Relaxed structures: P-6m2 TaN(11-20) on I-42d SiO2(101)

3 cells of TaN(11-20) on 2 of SiO2(101), with [1-100] along [010]; the film is strained by +1.6% and −3.8% in the plane and +1.0% along its normal. The learned potential PET-MAD placed the film on the substrate, for up to three pairs of terminations. DFT then relaxed up to 6 Å on each side of the interface, with the rest of the substrate held and the rest of the film rigid, and the same atoms of each slab alone.

The strained slab of P-6m2 TaN(11-20) alone (24 N and 24 Ta atoms), relaxed in r2SCAN+rVV10:
48
Lattice="4.8856 0 0 0 8.7825 0 0 0 24" pbc="T T F"
Ta 4.784 2.382 6.907
Ta 4.784 5.309 6.907
Ta 4.784 8.237 6.907
N 1.329 0.918 6.957
N 1.329 3.845 6.957
N 1.329 6.772 6.957
N 3.87 0.918 8.284
Ta 2.242 2.381 8.28
N 3.87 3.845 8.284
Ta 2.242 5.309 8.28
N 3.87 6.773 8.284
Ta 2.242 8.236 8.28
N 1.451 0.918 9.793
Ta 4.696 2.382 9.784
N 1.451 3.845 9.793
Ta 4.696 5.309 9.784
N 1.451 6.773 9.793
Ta 4.696 8.237 9.784
N 3.889 0.918 11.262
Ta 2.256 2.381 11.255
N 3.889 3.845 11.262
Ta 2.256 5.309 11.255
N 3.889 6.773 11.262
Ta 2.256 8.236 11.255
N 1.442 0.916 12.739
Ta 4.7 2.382 12.744
N 1.442 3.844 12.739
Ta 4.7 5.31 12.744
N 1.442 6.771 12.739
Ta 4.7 8.237 12.744
N 3.894 0.916 14.193
Ta 2.26 2.381 14.209
N 3.894 3.844 14.193
Ta 2.26 5.309 14.209
N 3.894 6.771 14.193
Ta 2.26 8.236 14.209
N 1.456 0.917 15.714
Ta 4.693 2.383 15.727
N 1.456 3.844 15.714
Ta 4.693 5.311 15.727
N 1.456 6.772 15.714
Ta 4.693 8.238 15.727
N 3.824 0.919 17.038
N 3.824 3.846 17.038
N 3.824 6.773 17.038
Ta 2.37 2.383 17.084
Ta 2.37 5.311 17.084
Ta 2.37 8.238 17.084

The interface (24 N, 40 O, 20 Si and 24 Ta atoms), relaxed in r2SCAN+rVV10:
108
Lattice="4.8856 0 0 0 8.7825 0 0 0 44.8" pbc="T T F"
O 2.975 2.514 6.638
Si 2.403 2.222 8.03
O 1.163 1.141 8.207
O 3.547 5.538 8.239
Si 4.617 6.591 8.692
O 4.251 8.094 8.727
O 1.742 3.575 8.815
O 1.177 6.148 9.064
Si 4.835 0.843 9.186
O 3.536 1.757 9.176
Si 2.328 4.968 9.204
O 0.502 0.658 10.697
O 2.955 5.136 10.684
Si 0 0.629 12.231
Si 2.443 5.02 12.231
O 1.221 3.969 12.3
O 3.664 8.36 12.3
O 4.359 2.066 12.739
O 1.916 6.458 12.739
O 1.221 0.164 13.177
Si 0 3.504 13.246
O 3.664 4.555 13.177
Si 2.443 7.895 13.246
O 0.527 3.425 14.768
O 2.97 7.816 14.768
Si 0 3.347 16.291
Si 2.443 7.738 16.291
O 3.664 2.295 16.36
O 1.221 6.687 16.36
O 1.916 0.393 16.798
O 4.359 4.784 16.798
O 1.221 2.882 17.236
O 3.664 7.273 17.236
Si 2.443 1.831 17.306
Si 0 6.222 17.306
O 2.97 1.752 18.828
O 0.527 6.143 18.828
O 1.221 0.622 20.42
Si 2.443 1.673 20.351
O 3.664 5.013 20.42
Si 0 6.065 20.351
O 1.916 3.111 20.858
O 4.359 7.502 20.858
O 3.676 1.228 21.282
O 1.222 5.591 21.301
Si 4.874 0.153 21.371
Si 2.453 4.55 21.369
O 0.381 0.007 22.918
O 3.092 4.528 22.853
O 2.024 2.61 24.216
Si 3.068 3.852 24.308
Si 0.059 8.22 24.401
O 3.461 7.612 24.604
O 1.009 6.955 24.699
O 4.489 3.281 24.79
O 0.351 0.765 25.331
Si 0.805 2.321 25.253
O 2.661 5.014 25.403
Si 2.399 6.708 25.517
O 1.462 2.757 26.686
Ta 2.353 4.371 27.898
Ta 2.349 1.419 28.024
Ta 2.411 7.337 28.048
N 3.816 2.905 28.099
N 3.862 5.84 28.124
N 3.847 8.768 28.16
N 1.477 0 29.442
Ta 4.71 1.459 29.447
N 1.469 2.932 29.43
Ta 4.705 4.376 29.399
N 1.489 5.821 29.395
Ta 4.738 7.301 29.444
Ta 2.288 1.456 30.931
N 3.923 2.918 30.93
Ta 2.283 4.379 30.902
N 3.932 5.844 30.938
Ta 2.302 7.303 30.95
N 3.935 8.767 30.952
Ta 4.734 1.453 32.404
N 1.48 2.92 32.404
Ta 4.733 4.379 32.392
N 1.482 5.837 32.405
Ta 4.739 7.305 32.404
N 1.483 8.772 32.413
Ta 2.293 1.452 33.889
N 3.92 2.914 33.883
Ta 2.293 4.38 33.889
N 3.92 5.841 33.883
Ta 2.293 7.307 33.889
N 3.92 8.769 33.883
N 1.486 2.914 35.338
N 1.486 5.841 35.338
N 1.486 8.769 35.338
Ta 4.739 1.451 35.354
Ta 4.739 4.379 35.354
Ta 4.739 7.306 35.354
Ta 2.286 1.453 36.871
N 3.934 2.914 36.858
Ta 2.286 4.381 36.871
N 3.934 5.842 36.858
Ta 2.286 7.308 36.871
N 3.934 8.769 36.858
Ta 4.848 1.453 38.228
N 1.417 2.916 38.183
Ta 4.848 4.381 38.228
N 1.417 5.843 38.183
Ta 4.848 7.308 38.228
N 1.417 8.771 38.183
